Relaxed structures from a DFT study of the gas-phase oxidative addition PtCl2(CO) + CH4 → PtH(CH3)Cl2(CO)

They can include metastable forms and fragments. Learned potentials proposed many of the starting structures.

A free molecule (2 C, 2 Cl, 4 H, 1 O and 1 Pt atoms, singlet), relaxed in ωB97X-D3(BJ):
10
pbc="F F F"
Pt 0.243 0.123 0.313
C -1.305 -0.629 -0.761
H -2.038 -0.943 0.003
H -1.754 0.142 -1.399
H -0.992 -1.505 -1.344
C 1.846 0.903 1.449
O 2.727 1.328 2.002
Cl 1.149 -1.976 0.445
Cl -0.771 2.176 0.31
H 0.894 0.382 -1.018

The reactants' complex (2 C, 2 Cl, 4 H, 1 O and 1 Pt atoms, singlet), relaxed in ωB97X-D3(BJ):
10
pbc="F F F"
Pt 0.511 0.253 0.464
C 1.789 0.883 1.621
O 2.576 1.27 2.334
Cl 1.433 -1.842 0.485
Cl -0.5 2.304 0.36
C -1.155 -0.571 -1.048
H -1.96 0.06 -1.444
H -1.172 -1.61 -1.393
H -1.318 -0.613 0.057
H -0.204 -0.133 -1.438
